Relaxed crystal structures

SrScGe (P4/nmm), relaxed in r2SCAN:
{"group": "P4/nmm", "origin": 2, "cell": {"a": 4.543, "c": 7.994}, "sites": [["Sc", "2a", 0.75, 0.25, 0], ["Ge", "2c", 0.25, 0.25, 0.2189], ["Sr", "2c", 0.25, 0.25, 0.6488]]}

LaScGe (P4/nmm), relaxed in r2SCAN:
{"group": "P4/nmm", "origin": 2, "cell": {"a": 4.398, "c": 8.053}, "sites": [["Sc", "2a", 0.75, 0.25, 0], ["Ge", "2c", 0.25, 0.25, 0.2303], ["La", "2c", 0.25, 0.25, 0.6416]]}

BaScGe2 (Cmcm), relaxed in PBEsol:
{"group": "Cmcm", "cell": {"a": 5.067, "b": 18.027, "c": 4.627}, "sites": [["Ba", "4c", 0, 0.0952, 0.25], ["Sc", "4c", 0, 0.3072, 0.25], ["Ge", "4c", 0, 0.4619, 0.25], ["Ge", "4c", 0, 0.76, 0.25]]}

Sc2GeSb (Cmcm), relaxed in r2SCAN:
{"group": "Cmcm", "cell": {"a": 4.139, "b": 21.841, "c": 3.938}, "sites": [["Sc", "4c", 0, 0.0589, 0.25], ["Sb", "4c", 0, 0.1885, 0.25], ["Sc", "4c", 0, 0.3242, 0.25], ["Ge", "4c", 0, 0.4568, 0.25]]}

CaScGe (Pnma), relaxed in r2SCAN:
{"group": "Pnma", "cell": {"a": 7.748, "b": 4.38, "c": 8.619}, "sites": [["Ca", "4c", 0.0295, 0.25, 0.6685], ["Sc", "4c", 0.1327, 0.25, 0.0626], ["Ge", "4c", 0.2708, 0.25, 0.3739]]}

Sc2InGe2 (P4/mbm), relaxed in r2SCAN:
{"group": "P4/mbm", "cell": {"a": 7.075, "c": 3.946}, "sites": [["Sc", "4h", 0.1764, 0.6764, 0.5], ["In", "2a", 0, 0, 0], ["Ge", "4g", 0.3759, 0.8759, 0]]}

LuScGe2 (Pmmn), relaxed in r2SCAN:
{"group": "Pmmn", "origin": 2, "cell": {"a": 4.085, "b": 3.82, "c": 10.263}, "sites": [["Sc", "2a", 0.25, 0.25, 0.8879], ["Ge", "2a", 0.25, 0.25, 0.1559], ["Ge", "2b", 0.25, 0.75, 0.3337], ["Lu", "2b", 0.25, 0.75, 0.6137]]}

ThScGe2 (Pmmn), relaxed in r2SCAN:
{"group": "Pmmn", "origin": 2, "cell": {"a": 4.203, "b": 4.043, "c": 10.673}, "sites": [["Sc", "2a", 0.25, 0.25, 0.8913], ["Ge", "2a", 0.25, 0.25, 0.1463], ["Ge", "2b", 0.25, 0.75, 0.3181], ["Th", "2b", 0.25, 0.75, 0.6152]]}

Lu3Sc2Ge3 (P63/mcm), relaxed in PBEsol:
{"group": "P6_3/mcm", "cell": {"a": 8.088, "c": 5.92}, "sites": [["Sc", "4d", "1/3", "2/3", 0], ["Lu", "6g", 0.2421, 0, 0.25], ["Ge", "6g", 0.6021, 0, 0.25]]}

Lu3Sc2Ge3 (P63/mcm), relaxed in r2SCAN:
{"group": "P6_3/mcm", "cell": {"a": 8.148, "c": 5.999}, "sites": [["Sc", "4d", "1/3", "2/3", 0], ["Lu", "6g", 0.2428, 0, 0.25], ["Ge", "6g", 0.6036, 0, 0.25]]}

Nd3Sc2Ge3 (P63/mcm), relaxed in PBEsol:
{"group": "P6_3/mcm", "cell": {"a": 8.479, "c": 6.133}, "sites": [["Sc", "4d", "1/3", "2/3", 0], ["Nd", "6g", 0.2517, 0, 0.25], ["Ge", "6g", 0.602, 0, 0.25]]}

Lu2Sc3Ge3 (P63/mcm), relaxed in PBEsol:
{"group": "P6_3/mcm", "cell": {"a": 7.981, "c": 6.036}, "sites": [["Lu", "4d", "1/3", "2/3", 0], ["Sc", "6g", 0.2391, 0, 0.25], ["Ge", "6g", 0.6099, 0, 0.25]]}

Sc5GaGe2 (Cmcm), relaxed in r2SCAN:
{"group": "Cmcm", "cell": {"a": 13.792, "b": 7.944, "c": 5.964}, "sites": [["Sc", "8e", 0.3332, 0, 0], ["Sc", "4c", 0, 0.2394, 0.25], ["Sc", "8g", 0.12, 0.8779, 0.25], ["Ga", "4c", 0, 0.6, 0.25], ["Ge", "8g", 0.3031, 0.6961, 0.25]]}
